Relaxed point defects in Al3AgAu2O6 (Cmcm)

Each is one defect in a periodic cell, named by the atoms that it adds and removes. Nearby atoms may have rearranged, and its site needn't be the most stable one. Unless it was free, the lattice is the bulk crystal's, which may come from another functional.

One interstitial Al atom (Ag8Al25Au16O48, charge +2, atomic moments summing to 0.8 μB), loosely relaxed in r2SCAN:
97
Lattice="8.6794 -5.0141 0 8.6794 5.0141 0 0 0 12.236" pbc="T T T"
Al 7.238 -2.489 0.027
Al 10.122 -2.489 0.027
Al 2.942 -0.006 0.021
Al 5.766 -0.005 0.021
Al 8.68 -0.005 0.02
Al 11.593 -0.005 0.022
Al 14.418 -0.006 0.021
Al 4.34 2.501 0.02
Al 7.238 2.478 0.014
Al 10.122 2.478 0.014
Al 13.019 2.502 0.02
O 4.345 -0.865 0.929
O 13.014 -0.865 0.928
O 8.68 1.671 0.913
O 5.818 -3.35 0.984
O 11.541 -3.35 0.984
O 8.68 -3.342 0.961
O 1.508 -0.865 1.012
O 15.851 -0.865 1.011
O 7.218 -0.826 0.99
O 10.141 -0.826 0.991
O 5.796 1.673 0.993
O 11.563 1.673 0.993
Al 8.679 4.997 1.439
Au 5.802 -3.335 3.077
Au 11.557 -3.338 3.078
Ag 4.371 -0.841 3.081
Au 7.213 -0.793 3.082
Au 10.147 -0.79 3.082
Ag 12.988 -0.841 3.081
Au 5.783 1.675 3.085
Ag 8.679 1.676 3.08
Au 11.579 1.672 3.085
Ag 8.679 -3.182 3.189
Au 1.533 -0.87 3.188
Au 15.826 -0.871 3.188
O 5.793 -3.329 5.157
O 11.566 -3.329 5.157
O 4.34 -0.856 5.23
O 13.019 -0.856 5.231
O 1.478 -0.836 5.226
O 7.214 -0.823 5.167
O 10.144 -0.823 5.167
O 15.88 -0.836 5.227
O 8.679 1.644 5.232
O 5.801 1.68 5.17
O 11.558 1.68 5.169
O 8.679 -3.361 5.267
Al 4.34 -2.507 6.138
Al 7.249 -2.495 6.131
Al 10.109 -2.495 6.131
Al 0 0 6.137
Al 2.93 0 6.139
Al 5.765 0 6.139
Al 8.679 0 6.138
Al 11.594 0 6.139
Al 14.428 0 6.139
Al 4.339 2.507 6.138
Al 7.249 2.495 6.147
Al 10.109 2.495 6.147
O 8.679 -1.643 7.046
O 4.34 0.856 7.047
O 13.018 0.856 7.048
O 8.679 3.362 7.01
O 5.8 -1.68 7.108
O 11.558 -1.68 7.108
O 1.477 0.835 7.051
O 7.215 0.823 7.111
O 10.144 0.822 7.111
O 15.882 0.836 7.052
O 5.791 3.328 7.12
O 11.567 3.329 7.12
Au 1.534 0.866 9.088
Au 15.827 0.865 9.089
Ag 8.68 3.176 9.087
Au 5.784 -1.68 9.192
Ag 8.68 -1.681 9.197
Au 11.575 -1.682 9.193
Ag 4.371 0.836 9.197
Au 7.212 0.787 9.196
Au 10.146 0.79 9.196
Ag 12.989 0.836 9.197
Au 5.801 3.332 9.199
Au 11.558 3.329 9.199
Al 8.68 -5.009 10.841
O 5.797 -1.683 11.285
O 11.563 -1.683 11.285
O 7.218 0.815 11.287
O 10.142 0.815 11.287
O 1.51 0.855 11.262
O 4.345 0.853 11.35
O 13.014 0.853 11.349
O 15.85 0.855 11.262
O 5.818 3.339 11.292
O 8.68 3.33 11.313
O 11.542 3.34 11.293
O 8.68 -1.682 11.365

One interstitial Au atom (Ag8Al24Au17O48, charge +1), loosely relaxed in r2SCAN:
97
Lattice="8.6794 -5.0141 0 8.6794 5.0141 0 0 0 12.236" pbc="T T T"
O 8.685 -3.368 0.742
O 10.116 -0.891 0.735
O 4.342 -0.889 0.918
O 7.218 -0.867 0.933
O 12.992 -0.896 0.897
O 2.865 1.65 0.947
O 8.679 1.604 0.895
O 5.79 1.628 0.972
O 14.478 1.643 0.963
O 11.568 1.679 0.964
O 7.184 4.116 0.962
O 10.133 4.161 0.96
Au 10.436 -0.214 2.646
Au 8.349 -3.966 2.699
Au 7.176 -0.824 3.01
Au 5.743 1.609 3.048
Au 2.882 1.653 3.033
Ag 12.995 -0.876 3.068
Ag 4.377 -0.797 3.05
Ag 8.616 1.675 3.071
Au 14.447 1.666 3.067
Au 11.697 1.887 3.098
Au 7.054 3.938 3.085
Au 10.153 4.145 3.065
Ag 9.374 -2.075 3.793
O 7.221 -0.862 5.122
O 5.793 1.637 5.125
O 14.468 1.642 5.145
O 2.868 1.655 5.145
O 10.139 4.16 5.148
O 4.34 -0.886 5.184
O 13.006 -0.89 5.21
O 8.681 1.627 5.213
O 11.568 1.684 5.168
O 7.186 4.121 5.159
O 8.646 -3.43 5.302
O 10.163 -0.809 5.314
Al 7.226 -2.555 6.144
Al 2.917 -0.03 6.109
Al 5.764 -0.036 6.103
Al 11.595 -0.019 6.14
Al 14.429 -0.047 6.126
Al 4.34 2.468 6.113
Al 7.248 2.467 6.127
Al 10.105 2.489 6.13
Al 13.015 2.482 6.128
Al 8.665 4.962 6.13
Al 8.691 -0.012 6.15
Al 10.118 -2.535 6.278
O 8.636 -1.682 7.049
O 4.343 0.816 7
O 13.017 0.825 7.018
O 8.673 3.331 7.02
O 5.792 -1.708 7.067
O 11.593 -1.728 7.119
O 1.473 0.782 7.1
O 7.21 0.791 7.068
O 10.146 0.849 7.114
O 15.864 0.769 7.091
O 5.792 3.281 7.08
O 11.565 3.323 7.082
Ag 8.666 -1.707 9.148
Au 5.786 -1.719 9.161
Au 11.58 -1.731 9.167
Au 1.462 0.774 9.168
Ag 4.342 0.79 9.165
Au 7.211 0.787 9.16
Au 10.14 0.821 9.168
Ag 13.015 0.795 9.168
Au 15.883 0.771 9.167
Au 5.795 3.283 9.174
Ag 8.674 3.303 9.17
Au 11.565 3.305 9.176
O 8.631 -1.686 11.236
O 11.593 -1.74 11.214
O 1.481 0.774 11.233
O 10.146 0.842 11.23
O 15.859 0.765 11.247
O 5.777 -1.715 11.255
O 4.34 0.811 11.33
O 7.202 0.797 11.255
O 13.017 0.822 11.322
O 5.793 3.283 11.269
O 8.672 3.32 11.325
O 11.561 3.309 11.269
Al 10.114 -2.543 12.126
Al 11.594 -0.041 12.143
Al 7.227 -2.536 12.161
Al 2.918 -0.038 12.227
Al 5.757 -0.039 12.218
Al 8.665 -0.033 12.152
Al 14.427 -0.05 12.23
Al 4.339 2.461 12.221
Al 7.247 2.463 12.223
Al 10.105 2.482 12.228
Al 13.013 2.473 12.226
Al 8.674 4.966 12.159

O in place of one Ag atom (Ag7Al24Au16O49, charge -1), loosely relaxed in r2SCAN:
96
Lattice="8.6794 -5.0141 0 8.6794 5.0141 0 0 0 12.236" pbc="T T T"
Al 8.679 -4.989 0.021
Al 7.282 -2.524 0.025
Al 10.077 -2.524 0.025
O 8.679 -3.368 0.878
O 4.341 -0.859 0.879
O 13.017 -0.859 0.879
O 1.47 -0.827 0.949
O 15.888 -0.827 0.949
O 5.802 1.68 0.945
O 8.679 1.651 0.881
O 11.556 1.68 0.945
O 5.801 -3.34 0.951
O 11.558 -3.34 0.952
O 7.218 -0.824 0.952
O 10.14 -0.824 0.952
Au 5.843 -3.332 3.044
Au 11.515 -3.333 3.044
Au 7.244 -0.864 3.044
Au 10.116 -0.864 3.044
Au 1.437 -0.779 3.042
Ag 4.34 -0.829 3.044
Ag 13.02 -0.829 3.045
Au 15.923 -0.78 3.042
Au 5.795 1.682 3.046
Ag 8.68 1.679 3.046
Au 11.563 1.683 3.047
O 8.68 -3.371 3.675
O 5.806 -3.331 5.149
O 11.554 -3.33 5.15
O 8.68 -3.365 5.181
O 4.337 -0.858 5.218
O 13.024 -0.857 5.219
O 1.457 -0.83 5.153
O 7.213 -0.834 5.152
O 10.148 -0.833 5.152
O 15.904 -0.83 5.152
O 8.68 1.642 5.218
O 5.803 1.678 5.155
O 11.558 1.679 5.155
Al 7.219 -2.49 6.109
Al 10.141 -2.489 6.11
Al 2.908 0.001 6.1
Al 5.76 0.002 6.108
Al 8.681 -0.012 6.101
Al 11.6 0.003 6.107
Al 14.453 0.001 6.1
Al 4.348 2.505 6.107
Al 7.254 2.497 6.107
Al 10.107 2.497 6.107
Al 13.013 2.505 6.107
Al 8.68 4.972 6.11
O 8.68 -1.686 6.995
O 4.332 0.856 7.017
O 13.028 0.857 7.018
O 8.68 3.347 7.025
O 7.243 -4.175 7.059
O 10.117 -4.176 7.058
O 5.794 -1.679 7.087
O 11.566 -1.679 7.087
O 7.218 0.815 7.082
O 10.143 0.815 7.082
O 5.811 3.335 7.082
O 11.55 3.336 7.082
Au 5.799 -1.683 9.181
Ag 8.68 -1.679 9.163
Au 11.56 -1.685 9.181
Au 1.454 0.829 9.16
Ag 4.338 0.829 9.17
Au 7.221 0.822 9.17
Au 10.138 0.825 9.171
Ag 13.021 0.829 9.17
Au 15.904 0.827 9.16
Au 5.799 3.332 9.169
Ag 8.68 3.337 9.182
Au 11.561 3.331 9.169
O 1.478 0.816 11.24
O 15.88 0.817 11.241
O 5.811 -1.687 11.261
O 11.547 -1.687 11.26
O 8.679 -1.636 11.311
O 7.216 0.831 11.253
O 10.142 0.83 11.253
O 4.344 0.853 11.315
O 13.015 0.853 11.315
O 5.798 3.329 11.25
O 11.56 3.33 11.25
O 8.679 3.375 11.326
Al 2.914 -0.001 12.223
Al 5.77 -0.004 12.228
Al 8.679 -0.002 12.227
Al 11.589 -0.005 12.228
Al 14.444 -0.001 12.223
Al 4.333 2.502 12.229
Al 7.254 2.513 12.23
Al 10.104 2.513 12.229
Al 13.024 2.502 12.228

O in place of one Ag atom (Ag7Al24Au16O49, charge -3), relaxed in r2SCAN:
96
Lattice="8.6794 -5.0141 0 8.6794 5.0141 0 0 0 12.236" pbc="T T T"
Al 7.301 -2.53 0.089
O 8.744 -3.402 0.783
O 4.353 -0.863 0.874
O 13.027 -0.867 0.861
O 7.222 -0.79 0.896
O 10.151 -0.835 0.938
O 15.91 -0.829 0.938
O 5.811 1.69 0.924
O 8.695 1.651 0.867
O 11.556 1.668 0.921
O 14.455 1.661 0.893
O 1.488 -0.839 0.952
O 2.896 1.667 0.955
O 7.803 -2.849 3.035
Au 11.548 -3.341 3.055
Au 10.083 -0.897 3.056
Au 1.459 -0.812 3.054
Ag 4.365 -0.841 3.055
Au 7.229 -0.78 3.057
Ag 13.028 -0.85 3.055
Au 15.962 -0.726 3.056
Au 11.601 1.649 3.055
Au 5.839 1.679 3.055
Ag 8.698 1.685 3.055
Au 14.409 1.66 3.06
O 4.348 -0.864 5.237
O 13.02 -0.867 5.25
O 1.481 -0.839 5.156
O 7.216 -0.794 5.219
O 10.145 -0.836 5.174
O 15.903 -0.829 5.172
O 8.688 1.649 5.245
O 2.89 1.668 5.154
O 5.806 1.688 5.188
O 11.549 1.666 5.189
O 14.451 1.662 5.221
O 8.729 -3.397 5.327
Al 7.292 -2.529 6.037
Al 8.69 -5.004 6.115
Al 10.094 -2.529 6.114
Al 2.927 -0.01 6.115
Al 5.778 -0.006 6.13
Al 8.678 -0.007 6.129
Al 11.589 -0.014 6.118
Al 14.445 0 6.132
Al 4.345 2.498 6.115
Al 7.261 2.514 6.114
Al 10.112 2.501 6.114
Al 13.028 2.491 6.132
O 4.349 0.851 7.029
O 8.695 3.367 7.027
O 5.804 -1.683 7.104
O 11.556 -1.701 7.09
O 8.688 -1.634 7.054
O 1.52 0.79 7.115
O 10.143 0.82 7.099
O 12.996 0.834 7.055
O 15.881 0.801 7.114
O 7.222 0.85 7.11
O 5.808 3.332 7.098
O 11.564 3.321 7.091
Au 5.803 -1.687 9.176
Ag 8.681 -1.695 9.176
Au 11.57 -1.7 9.174
Au 1.495 0.796 9.171
Ag 4.359 0.819 9.174
Au 7.238 0.838 9.174
Au 10.133 0.813 9.174
Ag 13.021 0.817 9.174
Au 15.911 0.817 9.175
Au 5.799 3.33 9.174
Ag 8.692 3.338 9.172
Au 11.581 3.317 9.173
O 5.811 -1.684 11.247
O 1.526 0.789 11.227
O 7.228 0.85 11.238
O 10.148 0.818 11.248
O 15.887 0.8 11.236
O 5.813 3.33 11.249
O 11.561 -1.702 11.257
O 8.694 -1.634 11.298
O 13.003 0.833 11.292
O 4.356 0.851 11.317
O 11.571 3.32 11.255
O 8.701 3.365 11.317
Al 10.101 -2.529 12.231
Al 0.018 0.008 12.229
Al 2.934 -0.011 12.23
Al 5.785 -0.006 12.218
Al 8.684 -0.007 12.22
Al 11.595 -0.014 12.23
Al 14.452 0 12.217
Al 4.351 2.498 12.232
Al 7.267 2.514 12.233
Al 10.119 2.5 12.231
Al 13.035 2.49 12.216

O in place of one Ag atom (Ag7Al24Au16O49, charge -2, atomic moments summing to 0.9 μB), loosely relaxed in r2SCAN:
96
Lattice="8.6794 -5.0141 0 8.6794 5.0141 0 0 0 12.236" pbc="T T T"
Al 8.699 -5 0.004
Al 7.306 -2.531 0.08
O 8.751 -3.389 0.807
O 4.356 -0.863 0.885
O 13.028 -0.865 0.881
O 7.231 -0.807 0.924
O 15.908 -0.827 0.946
O 5.816 1.683 0.934
O 8.697 1.651 0.877
O 14.45 1.667 0.929
O 1.487 -0.836 0.959
O 10.154 -0.834 0.959
O 2.9 1.668 0.959
O 11.559 1.67 0.955
O 7.655 -3.071 3.015
Au 11.541 -3.343 3.055
Au 10.113 -0.872 3.056
Ag 13.018 -0.889 3.055
Au 1.448 -0.794 3.055
Ag 4.35 -0.808 3.056
Au 7.253 -0.83 3.059
Au 15.951 -0.739 3.056
Au 5.836 1.675 3.056
Ag 8.668 1.686 3.056
Au 11.555 1.672 3.055
Au 14.312 1.65 3.062
O 4.353 -0.861 5.228
O 13.025 -0.862 5.229
O 1.483 -0.832 5.15
O 7.227 -0.807 5.192
O 10.149 -0.832 5.153
O 15.903 -0.824 5.166
O 2.895 1.671 5.15
O 5.812 1.685 5.177
O 8.693 1.653 5.234
O 11.556 1.673 5.156
O 14.453 1.672 5.184
O 8.736 -3.382 5.304
Al 8.694 -4.995 6.105
Al 4.355 -2.514 6.129
Al 7.301 -2.526 6.05
Al 10.101 -2.526 6.113
Al 2.931 -0.006 6.116
Al 5.785 -0.005 6.125
Al 8.684 -0.002 6.125
Al 11.595 -0.011 6.113
Al 14.451 0.002 6.125
Al 4.35 2.5 6.114
Al 7.265 2.518 6.113
Al 10.113 2.508 6.114
O 8.697 -1.628 7.047
O 13.005 0.843 7.036
O 4.355 0.852 7.027
O 8.696 3.373 7.023
O 5.815 -1.685 7.094
O 11.562 -1.693 7.083
O 1.519 0.797 7.113
O 7.228 0.846 7.102
O 10.154 0.825 7.088
O 15.882 0.814 7.102
O 5.807 3.335 7.093
O 11.57 3.319 7.084
Au 5.81 -1.686 9.177
Ag 8.688 -1.689 9.177
Au 11.574 -1.692 9.173
Au 1.494 0.801 9.171
Ag 4.362 0.821 9.174
Au 7.242 0.834 9.174
Au 10.141 0.818 9.174
Ag 13.026 0.82 9.173
Au 15.911 0.823 9.177
Au 5.801 3.332 9.174
Ag 8.693 3.341 9.172
Au 11.584 3.317 9.174
O 1.524 0.793 11.23
O 7.232 0.842 11.247
O 5.819 -1.687 11.258
O 11.566 -1.695 11.263
O 8.699 -1.631 11.306
O 4.36 0.848 11.32
O 10.156 0.822 11.259
O 13.008 0.84 11.309
O 15.887 0.812 11.25
O 5.811 3.332 11.255
O 11.574 3.316 11.263
O 8.699 3.369 11.322
Al 4.359 -2.517 12.219
Al 10.108 -2.528 12.231
Al 2.936 -0.009 12.231
Al 5.789 -0.008 12.224
Al 8.687 -0.005 12.225
Al 11.599 -0.013 12.234
Al 14.454 -0.001 12.224
Al 4.355 2.496 12.233
Al 7.268 2.515 12.234
Al 10.116 2.505 12.233

O in place of one Al atom (Ag8Al23Au16O49, charge -1), loosely relaxed in r2SCAN:
96
Lattice="8.6794 -5.0141 0 8.6794 5.0141 0 0 0 12.236" pbc="T T T"
Al 4.306 2.434 0.01
Al 10.142 2.566 0.009
O 8.665 -3.365 0.914
O 4.723 -1.068 0.857
O 13.043 -0.851 0.882
O 7.26 -0.836 0.932
O 8.681 1.622 0.886
O 14.504 1.646 0.924
O 10.135 -0.786 0.957
O 15.859 -0.836 0.955
O 5.837 1.668 0.971
O 11.585 1.668 0.959
O 11.527 -3.055 1.051
O 9.851 4.05 1.086
O 3.589 -0.382 1.372
Au 5.772 -3.301 3.007
Ag 8.656 -3.331 3.039
Au 7.179 -0.821 3.012
Au 10.119 -0.805 3.023
Ag 13.022 -0.815 3.023
Au 15.873 -0.825 3.024
Au 5.797 1.67 3.04
Ag 8.67 1.652 3.021
Au 11.557 1.696 3.033
Au 11.526 -3.226 3.056
Au 10.017 4.162 3.071
Ag 4.127 -0.71 3.253
O 5.782 -3.323 5.122
O 7.193 -0.82 5.121
O 10.128 -0.82 5.128
O 15.882 -0.823 5.129
O 5.78 1.679 5.147
O 11.544 1.696 5.143
O 8.671 -3.365 5.198
O 11.544 -3.337 5.161
O 13.006 -0.856 5.196
O 1.458 -0.816 5.161
O 8.666 1.657 5.192
O 4.337 -0.853 5.276
Al 7.242 -2.505 6.088
Al 10.093 -2.506 6.112
Al 13.004 -2.504 6.119
Al 5.762 0.009 6.135
Al 8.669 0.002 6.092
Al 11.579 0.003 6.097
Al 14.434 0.001 6.093
Al 17.347 0.002 6.114
Al 7.238 2.511 6.099
Al 10.092 2.511 6.115
Al 13.006 2.501 6.128
Al 2.894 0.009 6.167
O 8.664 -1.647 6.994
O 13.01 0.853 6.999
O 8.658 3.361 7.007
O 5.806 -1.687 7.07
O 11.542 -1.673 7.074
O 1.445 0.829 7.095
O 7.211 0.826 7.066
O 10.129 0.825 7.07
O 15.881 0.827 7.064
O 4.329 0.865 7.05
O 5.79 3.336 7.074
O 11.539 3.335 7.102
Au 5.809 -1.693 9.142
Au 10.096 -4.173 9.201
Ag 8.681 -1.678 9.173
Au 11.562 -1.686 9.172
Ag 4.299 0.813 9.214
Au 7.227 0.823 9.158
Au 10.144 0.817 9.179
Ag 13.022 0.815 9.153
Au 15.895 0.817 9.174
Au 5.806 3.323 9.181
Ag 8.687 3.338 9.171
Au 11.555 3.304 9.204
O 9.978 -4.104 11.194
O 5.859 -1.712 11.188
O 11.563 -1.683 11.233
O 7.292 0.831 11.228
O 10.156 0.795 11.25
O 15.888 0.813 11.247
O 11.575 3.129 11.207
O 5.839 3.339 11.249
O 8.694 -1.648 11.319
O 13.042 0.793 11.287
O 4.543 0.941 11.256
O 8.687 3.355 11.298
Al 5.821 0.037 12.111
Al 13.01 2.45 12.103
Al 10.13 -2.565 12.21
Al 7.28 -2.524 12.214
Al 0.062 -0.006 12.223
Al 8.715 -0.006 12.215
Al 11.603 -0.025 12.221
Al 14.458 -0.03 12.212
Al 7.28 2.514 12.223

O in place of one Al atom (Ag8Al23Au16O49, charge -3), loosely relaxed in r2SCAN:
96
Lattice="8.6794 -5.0141 0 8.6794 5.0141 0 0 0 12.236" pbc="T T T"
Al 14.513 -0.002 0.001
O 8.683 -2.912 0.834
O 5.802 -3.31 0.947
O 11.557 -3.313 0.949
O 4.376 -0.859 0.867
O 12.983 -0.858 0.87
O 7.203 -0.789 0.918
O 10.158 -0.792 0.917
O 5.766 1.628 0.947
O 8.682 1.627 0.915
O 11.589 1.634 0.946
O 6.939 3.982 1.049
O 10.411 3.999 1.041
O 8.618 -4.23 1.433
Au 5.818 -3.342 3.026
Au 11.539 -3.345 3.026
Ag 4.346 -0.857 3.012
Au 7.237 -0.867 3.002
Au 10.123 -0.869 3.002
Ag 13.01 -0.855 3.014
Au 5.782 1.633 3.023
Au 11.581 1.633 3.022
Ag 8.681 1.652 3.041
Au 7.171 4.099 3.049
Au 10.186 4.12 3.041
Ag 8.675 -3.51 3.299
O 7.223 -0.853 5.133
O 10.137 -0.854 5.132
O 2.868 1.656 5.149
O 5.802 1.654 5.137
O 11.557 1.654 5.137
O 5.813 -3.358 5.152
O 4.338 -0.88 5.198
O 13.023 -0.879 5.199
O 8.68 1.64 5.209
O 7.23 4.167 5.173
O 10.129 4.166 5.169
O 8.682 -3.364 5.321
Al 7.243 -2.521 6.141
Al 10.117 -2.52 6.14
Al 2.91 -0.025 6.106
Al 5.765 -0.019 6.089
Al 8.68 -0.014 6.094
Al 11.594 -0.019 6.089
Al 14.45 -0.025 6.11
Al 4.341 2.481 6.092
Al 7.252 2.489 6.112
Al 10.108 2.489 6.111
Al 13.019 2.481 6.092
Al 8.68 4.984 6.163
O 8.68 -1.64 7.022
O 4.341 0.832 7
O 13.017 0.832 7.001
O 8.68 3.331 7.045
O 5.801 -1.694 7.058
O 11.559 -1.695 7.058
O 1.475 0.798 7.101
O 7.214 0.808 7.062
O 10.145 0.807 7.062
O 15.887 0.799 7.102
O 5.793 3.305 7.068
O 11.566 3.306 7.065
Ag 8.68 -1.673 9.139
Au 5.792 -1.672 9.154
Au 11.572 -1.674 9.154
Au 1.478 0.831 9.199
Ag 4.339 0.83 9.176
Au 7.226 0.829 9.174
Au 10.136 0.83 9.174
Ag 13.023 0.83 9.177
Au 15.88 0.829 9.202
Au 5.796 3.326 9.169
Au 11.565 3.321 9.167
Ag 8.681 3.366 9.208
O 7.05 -4.07 11.201
O 5.776 -1.637 11.224
O 8.683 -1.569 11.23
O 11.588 -1.638 11.225
O 7.2 0.824 11.249
O 10.163 0.823 11.247
O 1.635 0.942 11.198
O 8.679 3.159 11.246
O 5.789 3.326 11.231
O 11.574 3.325 11.228
O 4.349 0.864 11.313
O 13.013 0.864 11.313
Al 7.22 -2.493 12.106
Al 10.146 -2.497 12.105
Al 2.852 -0.003 12.232
Al 5.753 0.016 12.212
Al 8.682 0.023 12.208
Al 11.608 0.018 12.212
Al 4.353 2.508 12.224
Al 13.009 2.507 12.223
Al 7.288 2.556 12.221
Al 10.073 2.561 12.221

O in place of one Al atom (Ag8Al23Au16O49, charge -2, atomic moments summing to 0.9 μB), loosely relaxed in r2SCAN:
96
Lattice="8.6794 -5.0141 0 8.6794 5.0141 0 0 0 12.236" pbc="T T T"
Al 4.305 2.434 0.014
Al 10.142 2.566 0.009
O 8.664 -3.362 0.92
O 4.71 -1.063 0.856
O 7.258 -0.834 0.933
O 13.044 -0.847 0.882
O 8.681 1.625 0.882
O 14.502 1.647 0.926
O 10.134 -0.778 0.959
O 15.858 -0.84 0.956
O 5.84 1.665 0.975
O 11.591 1.667 0.962
O 11.527 -3.038 1.054
O 9.851 4.047 1.08
O 3.595 -0.373 1.344
Au 5.763 -3.313 3.008
Ag 8.657 -3.328 3.042
Au 7.191 -0.82 3.014
Au 10.106 -0.794 3.025
Ag 13.013 -0.814 3.022
Au 15.88 -0.825 3.026
Au 5.78 1.67 3.045
Ag 8.661 1.669 3.019
Au 11.571 1.698 3.036
Au 11.528 -3.241 3.062
Au 10.024 4.167 3.072
Ag 4.15 -0.722 3.241
O 5.784 -3.323 5.121
O 7.194 -0.822 5.123
O 10.129 -0.82 5.128
O 15.881 -0.826 5.129
O 5.779 1.676 5.149
O 11.545 1.696 5.142
O 8.672 -3.364 5.196
O 11.545 -3.341 5.165
O 13.005 -0.856 5.194
O 1.461 -0.816 5.163
O 8.666 1.658 5.191
O 4.339 -0.855 5.281
Al 7.243 -2.507 6.091
Al 10.094 -2.507 6.111
Al 13.003 -2.504 6.119
Al 5.763 0.009 6.138
Al 8.67 0.002 6.091
Al 11.578 0.003 6.096
Al 14.434 -0.001 6.092
Al 17.348 0.003 6.113
Al 7.238 2.511 6.099
Al 10.093 2.512 6.114
Al 13.006 2.501 6.13
Al 2.893 0.009 6.169
O 8.665 -1.646 6.991
O 4.33 0.866 7.048
O 13.01 0.853 6.994
O 8.658 3.362 7.003
O 5.808 -1.688 7.065
O 11.541 -1.67 7.066
O 1.445 0.831 7.088
O 7.211 0.827 7.059
O 10.129 0.829 7.061
O 15.879 0.827 7.053
O 5.79 3.336 7.066
O 11.538 3.335 7.095
Au 5.811 -1.694 9.142
Au 10.094 -4.179 9.197
Ag 8.685 -1.685 9.174
Au 11.568 -1.682 9.169
Ag 4.304 0.81 9.218
Au 7.238 0.826 9.155
Au 10.128 0.814 9.176
Ag 13.016 0.813 9.151
Au 15.898 0.814 9.172
Au 5.789 3.318 9.18
Ag 8.683 3.337 9.169
Au 11.572 3.309 9.204
O 9.966 -4.097 11.2
O 5.861 -1.715 11.198
O 11.563 -1.681 11.239
O 7.292 0.831 11.233
O 11.577 3.126 11.215
O 8.695 -1.646 11.326
O 10.156 0.797 11.256
O 13.042 0.789 11.29
O 15.885 0.811 11.258
O 4.541 0.937 11.269
O 5.837 3.336 11.256
O 8.683 3.353 11.299
Al 5.827 0.039 12.109
Al 13.01 2.442 12.098
Al 10.132 -2.568 12.213
Al 7.282 -2.526 12.211
Al 0.064 -0.004 12.223
Al 8.716 -0.005 12.217
Al 11.601 -0.026 12.222
Al 14.46 -0.032 12.213
Al 7.278 2.514 12.224

O in place of one Au atom (Ag8Al24Au15O49, charge -1), loosely relaxed in r2SCAN:
96
Lattice="8.6794 -5.0141 0 8.6794 5.0141 0 0 0 12.236" pbc="T T T"
Al 7.248 -2.508 0.006
Al 0.002 0 0.009
Al 5.759 -0.001 0.006
Al 8.675 0 0.004
Al 11.593 -0.005 0.01
Al 14.445 0.002 0.006
Al 7.255 2.507 0.005
Al 10.102 2.503 0.005
Al 13.018 2.501 0.005
O 8.681 -3.36 0.899
O 11.55 -3.335 0.929
O 4.334 -0.858 0.894
O 13.021 -0.862 0.896
O 8.676 1.649 0.895
O 5.801 -3.334 0.965
O 1.467 -0.827 0.964
O 7.211 -0.829 0.964
O 10.139 -0.834 0.963
O 15.896 -0.825 0.965
O 5.795 1.681 0.967
O 11.556 1.677 0.963
O 11.534 -3.338 2.434
Au 5.8 -3.336 3.063
Ag 8.843 -3.343 3.065
Ag 12.958 -0.957 3.069
Au 10.167 -0.853 3.066
Au 1.48 -0.8 3.068
Au 7.218 -0.848 3.062
Au 15.894 -0.811 3.063
Ag 4.281 -0.717 3.066
Au 5.758 1.679 3.066
Ag 8.665 1.671 3.064
Au 11.572 1.677 3.063
O 8.679 -3.376 5.217
O 5.803 -3.337 5.153
O 11.551 -3.335 5.238
O 4.346 -0.854 5.223
O 13.015 -0.857 5.226
O 1.459 -0.828 5.157
O 7.22 -0.834 5.155
O 10.149 -0.823 5.155
O 15.892 -0.831 5.155
O 8.679 1.647 5.224
O 5.801 1.671 5.151
O 11.558 1.683 5.158
Al 4.34 -2.501 6.114
Al 7.264 -2.516 6.111
Al 10.139 -2.531 6.096
Al 2.917 0.045 6.095
Al 5.767 -0.006 6.124
Al 8.689 -0.008 6.114
Al 11.596 -0.001 6.124
Al 14.436 -0.008 6.115
Al 4.299 2.48 6.094
Al 7.247 2.499 6.115
Al 10.105 2.513 6.116
Al 8.678 5.009 6.123
O 8.691 -1.661 7.013
O 13.021 0.864 7.025
O 8.671 3.356 7.025
O 5.813 -1.69 7.089
O 11.554 -1.645 7.123
O 1.429 0.804 7.122
O 4.374 0.838 7.057
O 7.224 0.817 7.089
O 10.143 0.833 7.09
O 15.888 0.82 7.088
O 5.797 3.323 7.082
O 11.557 3.342 7.083
Au 5.799 -1.683 9.176
Ag 8.68 -1.68 9.162
Au 11.56 -1.678 9.188
Au 1.451 0.822 9.187
Ag 4.337 0.83 9.184
Au 7.22 0.821 9.176
Au 10.133 0.828 9.177
Ag 13.018 0.83 9.176
Au 15.898 0.821 9.176
Au 5.798 3.33 9.166
Ag 8.677 3.336 9.177
Au 11.561 3.331 9.166
O 5.798 -1.682 11.268
O 11.553 -1.691 11.273
O 8.669 -1.647 11.324
O 1.468 0.829 11.273
O 7.209 0.826 11.27
O 10.141 0.822 11.27
O 15.896 0.827 11.27
O 4.329 0.862 11.333
O 13.018 0.852 11.333
O 5.808 3.334 11.263
O 11.554 3.324 11.261
O 8.68 3.365 11.334
Al 10.08 -2.494 12.225
Al 2.911 -0.03 12.226
Al 4.361 2.519 12.227
